Relaxed structures from a DFT study of an O vacancy holding one H in amorphous Ga2O3

They can include metastable forms and reference structures, such as a clean host or a free molecule. Learned potentials proposed many of the starting structures, and made any amorphous part.

A periodic cell (Ga72HO107, charge -1), relaxed in r2SCAN:
180
Lattice="12.8044 0 0 0 12.8044 0 0 0 12.8044" pbc="T T T"
O 8.523 9.323 0.052
O 0.132 11.755 0.053
Ga 8.01 1.866 0.171
O 10.248 12.114 0.248
O 6.228 1.295 0.252
Ga 2.917 7.57 0.273
O 11.523 2.097 0.386
O 5.301 11.077 0.456
Ga 1.847 12.616 0.513
O 11.791 8.81 0.695
Ga 11.698 0.288 0.793
O 3.704 2.495 0.836
O 4.376 6.329 0.804
Ga 8.721 11.114 0.791
Ga 9.949 8.595 1.037
Ga 7.292 5.001 1.097
O 4.024 8.87 1.051
Ga 12.573 7.2 1.172
O 2.428 10.946 1.269
O 1.551 7.41 1.46
Ga 5.358 2.278 1.602
O 0.978 3.345 1.742
O 6.875 6.662 1.808
O 8.462 1.693 1.963
O 5.92 4.04 1.985
Ga 5.137 7.62 1.96
O 7.428 11.745 2.079
O 2.024 0.678 2.152
O 8.888 4.644 2.24
O 9.67 10.156 2.165
Ga 5.899 10.74 2.175
O 11.781 5.844 2.313
Ga 2.456 2.454 2.534
O 12.128 0.224 2.6
O 6.345 9.01 2.609
O 9.502 7.6 2.673
Ga 0.386 4.695 2.774
Ga 2.932 10.619 2.949
Ga 10.075 5.883 3.015
Ga 7.696 7.795 2.97
O 5.717 1.226 3.073
Ga 9.043 3.027 3.116
Ga 7.571 0.483 3.209
Ga 4.723 4.867 3.199
O 4.583 11.391 3.314
O 3.483 3.627 3.411
Ga 1.639 7.72 3.354
O 12.741 8.37 3.38
O 1.628 5.874 3.498
O 4.664 6.721 3.602
Ga 0.923 0.29 3.719
O 3.028 8.901 3.676
O 9.364 12.623 3.745
Ga 9.53 10.777 3.85
Ga 10.97 0.686 3.979
O 10.549 2.499 4.064
O 1.72 11.419 4.112
O 1.893 1.722 4.429
O 0.227 3.871 4.374
O 7.838 2.363 4.457
Ga 4.95 12.801 4.532
O 5.821 4.429 4.749
O 9.985 5.145 4.683
O 7.455 7.24 4.726
Ga 12.142 9.201 4.836
O 6.776 12.504 4.769
O 8.201 10.16 5.045
O 10.968 10.641 4.982
O 12.353 0.306 5.137
Ga 3.939 8.008 5.125
Ga 6.094 2.688 5.295
Ga 1.237 5.621 5.294
Ga 11.513 3.856 5.434
O 5.506 9.225 5.517
O 4.738 1.523 5.61
Ga 6.299 5.979 5.551
O 2.099 7.294 5.606
Ga 7.272 8.75 5.82
Ga 2.005 10.867 5.848
Ga 1.561 2.747 5.926
O 12.301 5.741 5.868
O 10.818 8.367 5.952
Ga 8.746 2.058 6.107
O 0.629 9.549 6.096
Ga 7.704 11.711 6.149
O 3.885 11.936 6.06
O 2.253 4.499 6.311
Ga 9.151 5.102 6.33
O 4.863 6.798 6.329
O 8.981 0.303 6.449
O 3.149 9.464 6.497
O 9.9 3.406 6.552
O 12.678 3.074 6.737
O 7.137 2.635 6.911
O 7.504 5.582 6.89
Ga 11.518 6.986 6.911
Ga 10.475 10.027 6.859
Ga 4.804 10.283 6.899
Ga 12.449 0.06 7.017
Ga 3.886 0.685 7.226
O 1.3 11.938 7.157
Ga 1.644 8.334 7.256
O 6.229 11.389 7.324
O 2.518 1.936 7.387
O 7.758 8.271 7.53
O 8.832 10.856 7.521
O 10.162 5.97 7.615
O 11.404 11.428 7.713
Ga 2.586 5.188 8.001
O 0.019 7.593 8.02
Ga 4.684 7.3 8.094
O 2.872 6.99 8.246
Ga 12.091 2.097 8.252
Ga 9.473 12.596 8.329
O 5.268 0.943 8.438
O 3.975 4.029 8.452
O 5.026 9.041 8.47
H 10.243 1.096 8.586
Ga 6.774 1.981 8.601
Ga 7.696 6.651 8.614
O 10.45 9.2 8.64
Ga 1.737 11.273 8.849
O 1.811 9.415 8.925
Ga 8.518 9.46 8.927
O 3.211 12.348 8.937
O 7.789 0.469 9.029
Ga 2.349 2.717 9.131
O 5.837 6.243 9.109
Ga 6.392 12.067 9.088
Ga 10.31 4.921 9.201
O 10.925 3.209 9.262
O 1.511 4.44 9.295
O 8.478 5.17 9.436
O 0.767 1.797 9.472
Ga 11.437 10.686 9.522
Ga 5.28 4.465 9.593
Ga 12.283 7.766 9.803
O 7.048 10.396 9.78
O 6.692 3.309 9.879
O 8.313 7.884 9.974
O 9.829 11.518 9.988
O 0.321 11.691 9.959
O 11.182 6.299 10.125
Ga 5.582 9.361 10.281
Ga 3.772 0.296 10.521
O 1.034 7.043 10.492
Ga 2.413 8.471 10.46
O 3.461 2.148 10.57
O 5.486 12.459 10.683
Ga 0.297 0.573 10.76
O 12.036 9.381 10.754
O 11.318 0.86 10.853
O 3.916 9.828 10.859
Ga 0.855 5.207 10.983
Ga 7.931 4.382 11.067
Ga 10.831 2.674 11.282
O 3.468 7.165 11.333
O 12.398 3.786 11.391
O 4.751 4.655 11.35
Ga 9.655 12.745 11.361
O 9.081 1.717 11.524
O 9.817 4.338 11.479
O 6.09 8.14 11.576
Ga 7.966 7.76 11.807
Ga 10.766 5.859 11.915
Ga 5.188 6.453 11.886
Ga 3.523 3.402 12.034
O 7.142 5.923 12.017
O 3.055 12.205 11.96
O 1.779 9.218 12.123
O 1.939 4.257 12.179
O 7.961 12.117 12.182
O 1.159 1.28 12.264
Ga 0.077 9.932 12.374
Ga 6.184 12.385 12.36
O 12.452 6.06 12.558
Ga 3.584 10.4 12.633
O 7.549 3.605 12.72
O 9.595 7.04 12.703
Ga 0.453 2.955 12.803

A periodic cell (Ga72HO107, charge -1), relaxed in HSE06:
180
Lattice="12.8044 0 0 0 12.8044 0 0 0 12.8044" pbc="T T T"
O 8.527 9.311 0.054
O 0.132 11.737 0.074
Ga 8.016 1.881 0.185
O 6.245 1.295 0.256
Ga 2.92 7.588 0.275
O 10.249 12.112 0.253
O 11.533 2.083 0.386
O 5.314 11.088 0.46
Ga 1.845 12.609 0.511
O 11.787 8.793 0.685
Ga 11.701 0.278 0.797
O 3.714 2.496 0.827
O 4.373 6.343 0.798
Ga 8.726 11.1 0.789
Ga 9.947 8.584 1.036
Ga 7.289 4.993 1.11
Ga 12.576 7.186 1.142
O 4.029 8.875 1.057
O 2.448 10.953 1.276
O 1.546 7.403 1.452
Ga 5.357 2.268 1.604
O 0.981 3.362 1.732
O 6.865 6.647 1.815
O 8.457 1.695 1.977
O 5.921 4.028 1.993
Ga 5.132 7.615 1.966
O 2.008 0.687 2.143
O 7.438 11.729 2.081
O 9.667 10.143 2.169
Ga 5.905 10.733 2.175
O 8.887 4.635 2.257
O 11.784 5.849 2.297
Ga 2.444 2.459 2.527
O 12.125 0.227 2.604
O 6.349 9 2.596
O 9.488 7.581 2.656
Ga 0.387 4.705 2.77
Ga 10.083 5.877 3.008
Ga 7.69 7.781 2.966
Ga 2.941 10.621 2.956
O 5.72 1.197 3.054
Ga 9.035 3.02 3.134
Ga 7.57 0.468 3.201
Ga 4.727 4.859 3.208
Ga 1.626 7.729 3.339
O 4.593 11.381 3.318
O 3.486 3.623 3.389
O 12.742 8.39 3.393
O 1.613 5.89 3.504
O 4.658 6.712 3.597
Ga 0.92 0.291 3.718
O 3.018 8.898 3.676
O 9.367 12.618 3.747
Ga 9.526 10.775 3.849
Ga 10.969 0.685 3.98
O 10.541 2.492 4.07
O 1.741 11.433 4.119
O 1.869 1.738 4.417
O 0.212 3.894 4.367
O 7.83 2.379 4.476
Ga 4.965 12.8 4.528
O 10.005 5.163 4.684
O 7.443 7.248 4.722
O 5.812 4.432 4.765
O 6.784 12.504 4.767
Ga 12.145 9.206 4.852
O 8.198 10.164 5.05
O 10.953 10.626 4.989
O 12.349 0.29 5.134
Ga 3.926 8.008 5.128
Ga 6.1 2.7 5.324
Ga 1.234 5.63 5.296
Ga 11.515 3.863 5.436
O 5.5 9.223 5.52
O 4.753 1.522 5.603
Ga 6.299 5.985 5.553
O 2.103 7.295 5.62
Ga 7.263 8.755 5.814
Ga 1.564 2.748 5.926
O 12.312 5.739 5.899
Ga 2.006 10.871 5.853
O 10.835 8.371 5.972
Ga 8.742 2.066 6.117
O 0.641 9.551 6.096
O 3.894 11.943 6.064
Ga 7.704 11.717 6.152
O 2.244 4.5 6.309
Ga 9.165 5.115 6.324
O 4.868 6.808 6.323
O 8.968 0.313 6.457
O 9.898 3.416 6.538
O 3.15 9.472 6.496
O 12.68 3.064 6.721
O 7.139 2.639 6.929
O 7.518 5.592 6.874
Ga 11.526 6.988 6.928
Ga 10.466 10.029 6.866
Ga 4.806 10.284 6.896
Ga 12.442 0.052 7.016
Ga 3.895 0.688 7.22
O 1.298 11.933 7.162
Ga 1.649 8.34 7.263
O 6.229 11.389 7.325
O 2.53 1.939 7.381
O 7.748 8.273 7.522
O 8.828 10.866 7.521
O 10.169 5.967 7.616
O 11.404 11.421 7.715
Ga 2.587 5.182 7.998
O 0.017 7.617 8.031
Ga 4.68 7.303 8.086
Ga 12.096 2.104 8.245
O 2.875 6.98 8.238
Ga 9.464 12.597 8.335
O 5.272 0.939 8.434
O 3.975 4.032 8.456
O 5.016 9.04 8.473
H 10.229 1.104 8.588
Ga 6.77 1.981 8.615
Ga 7.69 6.652 8.608
O 10.424 9.216 8.644
O 1.829 9.417 8.933
Ga 8.503 9.457 8.916
Ga 1.734 11.275 8.853
O 3.201 12.354 8.948
O 7.782 0.471 9.034
Ga 2.354 2.711 9.127
O 5.835 6.241 9.087
Ga 6.391 12.068 9.088
Ga 10.305 4.919 9.201
O 10.929 3.213 9.253
O 1.517 4.431 9.289
O 8.478 5.178 9.435
O 0.771 1.796 9.459
Ga 11.425 10.682 9.521
Ga 5.278 4.475 9.591
Ga 12.302 7.754 9.817
O 7.036 10.393 9.769
O 6.691 3.323 9.876
O 8.297 7.886 9.965
O 9.835 11.534 9.991
O 0.316 11.692 9.959
O 11.183 6.299 10.116
Ga 5.577 9.357 10.279
Ga 3.773 0.292 10.527
O 1.044 7.027 10.496
Ga 2.414 8.48 10.473
O 3.46 2.144 10.566
Ga 0.29 0.579 10.743
O 12.046 9.378 10.743
O 5.491 12.469 10.685
O 11.315 0.865 10.852
O 3.921 9.829 10.877
Ga 0.857 5.187 10.976
Ga 7.928 4.396 11.067
Ga 10.832 2.671 11.279
O 4.742 4.664 11.343
O 3.471 7.181 11.339
O 12.397 3.774 11.391
Ga 9.657 12.745 11.372
O 9.089 1.712 11.55
O 9.817 4.337 11.46
O 6.092 8.133 11.562
Ga 7.966 7.758 11.797
Ga 10.76 5.859 11.899
Ga 5.184 6.457 11.889
Ga 3.527 3.398 12.027
O 7.137 5.924 12.017
O 3.064 12.209 11.971
O 1.771 9.212 12.13
O 1.936 4.233 12.163
O 7.968 12.098 12.182
O 1.149 1.262 12.255
Ga 0.073 9.927 12.373
Ga 6.198 12.39 12.356
O 12.443 6.048 12.54
Ga 3.604 10.413 12.644
O 7.564 3.617 12.723
O 9.596 7.039 12.686
Ga 0.453 2.939 12.799

A periodic cell (Ga72HO107, charge +1), relaxed in r2SCAN:
180
Lattice="12.8044 0 0 0 12.8044 0 0 0 12.8044" pbc="T T T"
O 7.672 3.694 0.031
O 8.516 9.285 0.005
O 0.072 11.752 0.049
O 10.212 12.22 0.119
O 6.225 1.356 0.325
Ga 7.974 1.943 0.322
Ga 2.897 7.574 0.334
O 5.295 11.101 0.399
Ga 1.776 12.599 0.424
O 11.527 2.149 0.485
O 11.787 8.71 0.555
Ga 8.76 11.085 0.635
Ga 11.682 0.288 0.765
O 3.674 2.449 0.785
O 4.377 6.338 0.848
Ga 9.951 8.568 1.019
O 3.985 8.898 1.084
Ga 7.348 5.096 1.198
O 2.365 10.943 1.247
Ga 12.613 7.216 1.264
O 1.603 7.265 1.558
Ga 5.262 2.364 1.749
O 1.021 3.416 1.71
O 7.009 6.794 1.84
Ga 5.22 7.608 1.927
O 9.908 10.257 1.935
O 7.479 11.701 1.945
O 1.961 0.68 2.04
O 5.993 4.103 2.044
O 8.562 1.658 2.051
Ga 5.927 10.704 2.087
O 8.921 4.627 2.335
O 11.802 5.829 2.343
Ga 2.441 2.433 2.449
O 12.09 0.228 2.569
O 9.586 7.612 2.647
O 6.223 9.011 2.645
Ga 0.375 4.681 2.816
Ga 2.945 10.541 2.87
O 5.842 1.107 3.017
Ga 10.085 5.91 3.051
Ga 7.784 8 3.123
Ga 7.66 0.358 3.164
Ga 9.017 3.026 3.23
O 3.854 3.28 3.216
Ga 4.728 4.869 3.233
O 4.594 11.329 3.242
O 12.781 8.31 3.264
Ga 1.666 7.587 3.521
Ga 0.94 0.267 3.602
O 4.688 6.732 3.583
O 1.692 5.731 3.652
Ga 9.606 10.661 3.678
O 3.019 8.87 3.763
O 9.383 12.512 3.807
Ga 10.953 0.648 3.973
O 1.871 11.481 4.09
O 10.5 2.434 4.211
O 8.335 9.473 4.22
O 1.766 1.817 4.267
Ga 5.079 12.727 4.362
O 7.797 2.392 4.546
O 0.063 3.955 4.458
O 6.856 12.261 4.712
O 10.037 5.237 4.751
O 7.423 7.176 4.801
Ga 12.15 9.022 4.769
O 5.649 4.425 4.857
O 11.018 10.548 4.908
Ga 4.307 8.235 4.989
O 12.397 0.222 5.075
Ga 6.046 2.697 5.319
Ga 0.976 5.528 5.408
O 4.816 1.355 5.508
Ga 11.391 3.742 5.566
Ga 6.24 5.995 5.569
O 1.348 7.36 5.627
O 5.716 9.386 5.604
Ga 7.518 8.834 5.819
Ga 2.308 10.841 5.776
Ga 1.473 2.631 5.883
O 10.851 8.26 5.915
O 0.557 9.843 5.938
O 4.022 11.77 6.087
Ga 8.658 2.119 6.223
O 4.774 6.896 6.247
Ga 12.537 11.63 6.227
Ga 9.089 5.235 6.323
Ga 7.612 11.926 6.331
O 2.094 4.429 6.385
O 12.191 5.41 6.405
O 3.213 9.306 6.439
O 8.943 0.35 6.614
O 9.773 3.511 6.607
O 8.478 10.322 6.677
O 12.601 2.731 6.759
Ga 10.294 9.889 6.773
O 7.378 5.433 6.901
O 6.99 2.568 6.966
Ga 11.464 6.935 7.021
Ga 4.925 10.281 7.046
O 1.407 11.903 7.032
Ga 3.964 0.583 7.065
O 2.558 1.788 7.143
Ga 1.554 8.373 7.251
O 11.338 11.267 7.528
O 7.589 8.081 7.575
O 6.2 11.632 7.585
O 9.921 6.181 7.706
Ga 4.524 7.322 8.017
O 12.647 7.871 8.046
Ga 2.251 5.205 8.065
O 2.719 6.982 8.165
O 4.804 1.496 8.444
Ga 9.705 0.719 8.483
Ga 12.743 3.239 8.538
O 4.989 9.026 8.51
H 10.402 2.879 8.561
Ga 7.49 6.466 8.583
O 10.174 9.337 8.621
Ga 6.541 2.032 8.678
O 3.559 4.083 8.752
Ga 1.676 11.347 8.797
Ga 2.924 2.296 8.918
O 1.807 9.481 8.895
O 3.172 12.391 8.926
O 10.969 3.567 9.01
O 5.616 6.189 9.034
Ga 8.395 9.101 8.956
O 7.725 0.683 9.121
O 0.795 4.797 9.105
Ga 10.107 5.2 9.333
O 1.033 1.993 9.35
O 8.294 5.003 9.416
Ga 11.305 10.854 9.402
Ga 6.796 11.943 9.372
Ga 5.085 4.492 9.663
O 9.8 11.908 9.716
O 7.136 10.198 9.828
O 0.2 11.909 9.765
Ga 12.249 7.907 9.853
O 6.478 3.336 9.977
O 8.223 7.608 10.027
O 11.107 6.473 10.214
Ga 5.529 9.311 10.331
Ga 3.812 0.171 10.546
O 0.975 7.151 10.522
Ga 2.372 8.535 10.493
Ga 0.243 0.803 10.553
O 3.525 2.014 10.679
O 11.95 9.575 10.66
O 5.56 12.447 10.657
O 11.266 1.116 10.769
O 3.881 9.845 10.86
Ga 0.703 5.317 11.041
Ga 7.801 4.364 11.117
Ga 9.589 0.058 11.293
O 12.327 3.747 11.333
O 9.798 4.417 11.375
O 4.648 4.67 11.422
O 3.41 7.193 11.373
O 9.026 1.798 11.648
Ga 10.743 2.731 11.622
O 6.033 8.131 11.632
Ga 5.121 6.441 11.927
Ga 7.895 7.692 11.871
O 3.021 12.148 11.945
Ga 3.468 3.347 12.011
O 1.875 4.231 12.034
O 7.038 5.902 12.041
Ga 10.736 5.913 11.993
O 7.93 12.045 11.997
O 1.713 9.248 12.133
O 1.072 1.282 12.173
Ga 0.009 9.956 12.348
Ga 6.199 12.466 12.406
O 12.444 6.017 12.608
Ga 3.558 10.393 12.653
Ga 0.485 2.984 12.755
O 9.504 6.974 12.776

A periodic cell (Ga72HO107, charge +1), relaxed in HSE06:
180
Lattice="12.8044 0 0 0 12.8044 0 0 0 12.8044" pbc="T T T"
O 7.667 3.7 0.025
O 8.517 9.275 0
O 0.074 11.739 0.07
O 10.218 12.208 0.123
O 6.232 1.35 0.329
Ga 7.97 1.954 0.332
Ga 2.902 7.578 0.34
O 5.305 11.104 0.408
Ga 1.773 12.588 0.434
O 11.539 2.132 0.482
O 11.784 8.703 0.556
Ga 8.763 11.071 0.633
Ga 11.683 0.277 0.773
O 3.681 2.46 0.78
O 4.377 6.343 0.841
Ga 9.947 8.556 1.012
O 3.994 8.893 1.081
Ga 7.347 5.086 1.207
Ga 12.615 7.207 1.244
O 2.381 10.941 1.264
O 1.598 7.27 1.552
Ga 5.26 2.362 1.749
O 1.022 3.424 1.705
O 7.001 6.776 1.85
Ga 5.218 7.596 1.933
O 9.9 10.239 1.932
O 7.484 11.684 1.946
O 1.955 0.685 2.041
O 8.555 1.663 2.06
O 5.995 4.093 2.051
Ga 5.931 10.693 2.089
O 8.925 4.612 2.337
O 11.804 5.83 2.33
Ga 2.436 2.437 2.443
O 12.093 0.23 2.575
O 9.57 7.591 2.627
O 6.229 8.999 2.631
Ga 0.373 4.684 2.813
Ga 2.95 10.549 2.89
O 5.854 1.098 3
Ga 10.088 5.9 3.041
Ga 7.671 0.341 3.148
Ga 7.78 7.987 3.121
Ga 9.017 3.019 3.243
O 3.855 3.276 3.201
Ga 4.736 4.859 3.241
O 12.78 8.321 3.274
O 4.607 11.324 3.252
Ga 1.655 7.596 3.514
Ga 0.941 0.271 3.608
O 4.68 6.718 3.579
O 1.673 5.746 3.652
Ga 9.606 10.647 3.672
O 3.02 8.865 3.759
O 9.391 12.501 3.795
Ga 10.955 0.639 3.977
O 1.893 11.498 4.108
O 10.5 2.422 4.213
O 8.335 9.458 4.21
O 1.753 1.829 4.262
Ga 5.104 12.737 4.34
O 0.055 3.967 4.452
O 7.797 2.416 4.563
O 10.033 5.239 4.742
O 6.868 12.268 4.708
O 7.408 7.18 4.798
Ga 12.156 9.033 4.778
O 5.641 4.426 4.87
O 11.008 10.54 4.906
Ga 4.3 8.239 4.992
O 12.398 0.204 5.072
Ga 6.056 2.706 5.336
Ga 0.97 5.537 5.406
O 4.832 1.353 5.493
Ga 11.395 3.743 5.565
Ga 6.239 5.996 5.573
O 1.332 7.368 5.634
O 5.71 9.385 5.604
Ga 7.511 8.836 5.809
Ga 2.309 10.848 5.796
Ga 1.478 2.64 5.88
O 10.867 8.271 5.927
O 0.558 9.861 5.936
O 4.019 11.769 6.121
Ga 8.656 2.126 6.235
O 4.778 6.904 6.241
Ga 12.544 11.632 6.242
Ga 9.103 5.24 6.32
Ga 7.618 11.928 6.328
O 2.086 4.436 6.379
O 12.187 5.417 6.394
O 3.21 9.304 6.435
O 8.929 0.36 6.618
O 9.777 3.515 6.595
O 8.478 10.321 6.65
O 12.611 2.742 6.754
Ga 10.291 9.895 6.769
O 7.394 5.443 6.89
Ga 3.974 0.601 7.045
O 6.989 2.575 6.978
Ga 11.474 6.941 7.022
Ga 4.929 10.282 7.044
O 2.565 1.792 7.134
O 1.405 11.898 7.051
Ga 1.559 8.366 7.26
O 11.339 11.261 7.528
O 7.585 8.087 7.568
O 6.211 11.623 7.581
O 9.931 6.183 7.698
Ga 4.521 7.327 8.009
Ga 2.258 5.192 8.064
O 12.651 7.872 8.054
O 2.723 6.969 8.15
O 4.807 1.486 8.435
Ga 9.705 0.735 8.5
Ga 12.746 3.24 8.535
O 4.977 9.03 8.508
H 10.41 2.895 8.556
Ga 7.487 6.471 8.575
O 10.151 9.361 8.618
Ga 6.537 2.034 8.687
O 3.559 4.065 8.744
Ga 1.67 11.349 8.815
Ga 2.923 2.273 8.919
Ga 8.381 9.105 8.95
O 1.818 9.481 8.904
O 10.976 3.581 8.994
O 5.613 6.186 9.009
O 3.132 12.427 8.969
O 7.71 0.684 9.132
O 0.805 4.788 9.107
O 1.028 1.989 9.344
Ga 10.108 5.205 9.322
O 8.3 5.022 9.42
Ga 11.291 10.851 9.402
Ga 6.779 11.948 9.369
Ga 5.079 4.498 9.651
O 9.805 11.918 9.73
O 7.119 10.203 9.816
O 0.188 11.904 9.772
Ga 12.259 7.899 9.86
O 6.48 3.356 9.963
O 8.214 7.616 10.016
O 11.107 6.472 10.207
Ga 5.52 9.312 10.329
Ga 0.235 0.802 10.547
O 0.981 7.143 10.524
Ga 2.368 8.545 10.51
Ga 3.808 0.173 10.574
O 3.531 2.017 10.678
O 11.951 9.569 10.654
O 5.556 12.448 10.666
O 11.263 1.122 10.767
O 3.882 9.848 10.877
Ga 0.704 5.308 11.041
Ga 7.801 4.379 11.115
Ga 9.591 0.054 11.307
O 12.324 3.745 11.344
O 9.798 4.408 11.37
O 4.634 4.684 11.405
O 3.409 7.208 11.38
Ga 10.745 2.725 11.631
O 6.033 8.122 11.609
O 9.036 1.789 11.677
Ga 5.118 6.446 11.925
Ga 7.894 7.69 11.858
Ga 3.471 3.351 12.005
O 1.871 4.216 12.025
O 7.035 5.905 12.039
Ga 10.733 5.907 11.977
O 7.935 12.039 12.008
O 3.037 12.152 11.979
O 1.703 9.252 12.139
O 1.067 1.266 12.166
Ga 0 9.951 12.347
Ga 6.207 12.463 12.408
O 12.437 6.019 12.593
Ga 3.571 10.396 12.67
Ga 0.488 2.969 12.752
O 9.507 6.974 12.753

A periodic cell (Ga72HO107, charge +1), relaxed in r2SCAN:
180
Lattice="12.8044 0 0 0 12.8044 0 0 0 12.8044" pbc="T T T"
O 7.586 3.66 0.016
O 0.086 11.78 0.048
O 8.498 9.298 0.073
O 10.201 12.19 0.116
O 6.249 1.35 0.339
Ga 8.009 1.94 0.293
O 11.546 2.078 0.363
Ga 2.912 7.552 0.368
O 5.27 11.097 0.43
Ga 1.801 12.609 0.457
O 11.805 8.763 0.608
Ga 8.748 11.077 0.705
Ga 11.662 0.263 0.78
O 3.691 2.459 0.806
O 4.394 6.329 0.87
Ga 9.966 8.586 1.053
O 3.986 8.893 1.11
Ga 7.347 5.088 1.199
Ga 12.621 7.246 1.291
O 2.362 10.949 1.264
O 1.612 7.281 1.592
Ga 5.286 2.372 1.746
O 1.003 3.401 1.748
O 7.011 6.778 1.888
Ga 5.23 7.607 1.949
O 8.579 1.652 2.033
O 9.921 10.272 1.984
O 7.467 11.695 1.989
O 1.971 0.69 2.074
O 6.004 4.103 2.077
Ga 5.915 10.697 2.113
O 8.941 4.62 2.298
O 11.802 5.835 2.347
Ga 2.447 2.445 2.488
O 12.081 0.248 2.584
O 9.589 7.618 2.673
O 6.23 9.009 2.67
Ga 0.362 4.685 2.841
Ga 2.936 10.539 2.888
O 5.83 1.108 3.021
Ga 10.084 5.907 3.053
Ga 7.65 0.377 3.172
Ga 9.02 3.03 3.209
O 3.847 3.303 3.25
Ga 7.787 7.992 3.156
Ga 4.734 4.881 3.255
O 12.778 8.31 3.293
O 4.585 11.326 3.262
Ga 0.936 0.28 3.63
O 4.671 6.745 3.6
Ga 1.666 7.588 3.556
O 1.679 5.729 3.674
Ga 9.594 10.669 3.721
O 3.013 8.88 3.793
O 9.371 12.52 3.826
Ga 10.945 0.646 3.995
O 1.859 11.484 4.102
O 10.464 2.422 4.247
O 1.755 1.827 4.304
O 8.334 9.471 4.256
Ga 5.066 12.728 4.373
O 7.772 2.403 4.506
O 0.04 3.953 4.478
O 10.003 5.214 4.745
O 6.847 12.278 4.722
O 7.423 7.177 4.837
Ga 12.143 9.034 4.79
O 5.653 4.439 4.88
O 11.011 10.563 4.947
Ga 4.317 8.229 5.001
O 12.389 0.223 5.097
Ga 6.025 2.701 5.311
Ga 0.97 5.525 5.43
O 4.805 1.357 5.513
Ga 11.391 3.737 5.612
Ga 6.253 5.992 5.618
O 1.356 7.359 5.648
O 5.72 9.387 5.622
Ga 2.303 10.838 5.784
Ga 1.46 2.634 5.931
O 10.845 8.271 5.933
Ga 7.521 8.839 5.852
O 0.551 9.852 5.957
O 4.015 11.772 6.092
Ga 8.66 2.162 6.16
Ga 9.093 5.234 6.338
O 4.784 6.899 6.27
Ga 12.538 11.637 6.26
Ga 7.6 11.944 6.335
O 2.087 4.432 6.409
O 12.177 5.426 6.411
O 3.214 9.309 6.456
O 8.933 0.393 6.589
O 9.777 3.511 6.644
O 8.482 10.357 6.705
O 12.591 2.75 6.807
Ga 10.296 9.897 6.799
O 6.998 2.567 6.941
O 7.391 5.435 6.948
Ga 11.461 6.95 7.043
O 1.414 11.905 7.05
Ga 3.973 0.58 7.084
Ga 4.913 10.278 7.055
O 2.575 1.79 7.16
Ga 1.57 8.359 7.276
O 7.621 8.097 7.601
O 11.339 11.281 7.571
O 6.182 11.647 7.58
O 9.928 6.173 7.716
Ga 4.54 7.316 8.043
Ga 2.239 5.204 8.093
O 12.655 7.876 8.063
O 2.733 6.978 8.183
Ga 9.732 0.63 8.381
O 4.831 1.497 8.451
O 5.002 9.027 8.523
Ga 12.632 3.257 8.611
Ga 7.541 6.485 8.624
O 10.186 9.334 8.637
Ga 6.571 2.043 8.664
O 3.59 4.109 8.753
Ga 1.712 11.325 8.802
Ga 2.939 2.339 8.918
O 1.831 9.47 8.907
O 3.202 12.38 8.933
Ga 8.404 9.135 8.986
O 7.754 0.67 9.097
O 0.8 4.796 9.142
O 5.65 6.207 9.064
O 10.945 3.474 9.254
Ga 10.184 5.108 9.286
O 1.063 2.042 9.354
Ga 11.324 10.827 9.443
Ga 6.76 11.963 9.356
O 8.356 5.052 9.481
H 11.092 1.181 9.712
Ga 5.12 4.501 9.667
O 7.129 10.231 9.838
O 9.814 11.827 9.821
O 0.264 11.906 9.8
Ga 12.253 7.878 9.873
O 6.521 3.351 9.954
O 8.212 7.658 10.065
O 11.093 6.465 10.21
Ga 5.543 9.307 10.346
O 1.002 7.157 10.523
Ga 2.385 8.531 10.514
Ga 3.822 0.188 10.551
Ga 0.46 0.788 10.567
O 11.429 1.16 10.664
O 3.54 2.03 10.68
O 11.983 9.559 10.679
O 5.569 12.477 10.673
O 3.893 9.844 10.871
Ga 7.836 4.397 11.144
Ga 0.737 5.334 11.072
Ga 9.443 12.773 11.329
O 12.358 3.822 11.437
O 4.685 4.672 11.43
O 3.42 7.191 11.405
Ga 10.768 2.816 11.499
O 9.772 4.432 11.55
O 9.098 1.76 11.621
O 6.038 8.138 11.66
Ga 5.137 6.444 11.945
Ga 7.91 7.713 11.909
Ga 3.49 3.359 12.027
Ga 10.752 5.94 11.996
O 3.027 12.154 11.951
O 1.91 4.254 12.078
O 7.066 5.921 12.095
O 1.731 9.266 12.148
O 7.878 12.019 12.068
O 1.162 1.309 12.193
Ga 0.026 9.97 12.366
Ga 6.149 12.468 12.44
O 12.461 6.108 12.607
Ga 3.54 10.377 12.663
Ga 0.497 2.984 12.792
O 9.536 7.026 12.785
